Relaxed structures: Pb2CdI6

Sheets with different numbers of (0001) layers were taken from layered Pb2CdI6, stacked as in the bulk. Each sheet stands free in vacuum, and its atoms and in-plane lattice relaxed.

Pb2CdI6 (P-31m), relaxed in r2SCAN+D3(BJ) (VASP):
{"group": "P-31m", "cell": {"a": 7.781, "c": 7.046}, "sites": [["Cd", "1a", 0, 0, 0], ["I", "6k", 0, 0.3129, 0.2563], ["Pb", "2c", "1/3", "2/3", 0]]}

A sheet of Pb2CdI6 (P-31m), 1 layer, relaxed in HSE06+D3 (VASP):
9
Lattice="7.8223 0 0 -3.9111 6.7743 0 0 0 16.6519" pbc="T T F"
I 5.383 0 6.533
I 1.219 2.112 6.533
I -2.692 4.662 6.533
Cd 0 0 8.326
Pb 3.911 2.258 8.326
Pb 0 4.516 8.326
I 2.439 0 10.119
I -1.219 2.112 10.119
I 2.692 4.662 10.119

A sheet of Pb2CdI6 (P-31m), 1 layer, relaxed in rev-vdW-DF2 (Quantum ESPRESSO):
9
Lattice="7.782 0 0 -3.891 6.7394 0 0 0 16.6519" pbc="T T F"
I 5.352 0 6.5
I 1.215 2.104 6.5
I -2.676 4.635 6.5
Cd 0 0 8.326
Pb 3.891 2.246 8.326
Pb 0 4.493 8.326
I 2.43 0 10.152
I -1.215 2.104 10.152
I 2.676 4.635 10.152

A sheet of Pb2CdI6 (P-31m), 1 layer, relaxed in r2SCAN+D3(BJ) (VASP):
9
Lattice="7.7836 0 0 -3.8918 6.7408 0 0 0 16.6519" pbc="T T F"
I 5.355 0 6.514
I 1.214 2.103 6.514
I -2.678 4.638 6.514
Cd 0 0 8.326
Pb 3.892 2.247 8.326
Pb 0 4.494 8.326
I 2.428 0 10.138
I -1.214 2.103 10.138
I 2.678 4.638 10.138

A sheet of Pb2CdI6 (P-31m), 2 layers, relaxed in HSE06+D3 (VASP):
18
Lattice="7.8288 0 0 -3.9144 6.7799 0 0 0 23.6473" pbc="T T F"
I 5.391 0 6.457
I 1.219 2.112 6.457
I -2.695 4.668 6.457
Cd 0 0 8.249
Pb 3.914 2.26 8.243
Pb 0 4.52 8.243
I 2.448 0 10.029
I -1.224 2.12 10.029
I 2.69 4.66 10.029
I 5.381 0 13.618
I 1.224 2.12 13.618
I -2.69 4.66 13.618
Cd 0 0 15.398
Pb 3.914 2.26 15.405
Pb 0 4.52 15.405
I 2.438 0 17.191
I -1.219 2.112 17.191
I 2.695 4.668 17.191

A sheet of Pb2CdI6 (P-31m), 2 layers, relaxed in rev-vdW-DF2 (Quantum ESPRESSO):
18
Lattice="7.7878 0 0 -3.8939 6.7444 0 0 0 23.6473" pbc="T T F"
I 5.364 0 6.486
I 1.212 2.099 6.486
I -2.682 4.645 6.486
Cd 0 0 8.321
Pb 3.894 2.248 8.3
Pb 0 4.496 8.3
I 2.448 0 10.132
I -1.224 2.12 10.132
I 2.67 4.624 10.132
I 5.339 0 13.516
I 1.224 2.12 13.516
I -2.67 4.624 13.516
Cd 0 0 15.326
Pb 3.894 2.248 15.347
Pb 0 4.496 15.347
I 2.424 0 17.162
I -1.212 2.099 17.162
I 2.682 4.645 17.162

A sheet of Pb2CdI6 (P-31m), 2 layers, relaxed in r2SCAN+D3(BJ) (VASP):
18
Lattice="7.782 0 0 -3.891 6.7394 0 0 0 23.6473" pbc="T T F"
I 5.359 0 6.482
I 1.212 2.099 6.482
I -2.679 4.641 6.482
Cd 0 0 8.3
Pb 3.891 2.246 8.288
Pb 0 4.493 8.288
I 2.439 0 10.1
I -1.22 2.112 10.1
I 2.671 4.627 10.1
I 5.343 0 13.547
I 1.22 2.112 13.547
I -2.671 4.627 13.547
Cd 0 0 15.347
Pb 3.891 2.246 15.36
Pb 0 4.493 15.36
I 2.423 0 17.165
I -1.212 2.099 17.165
I 2.679 4.641 17.165
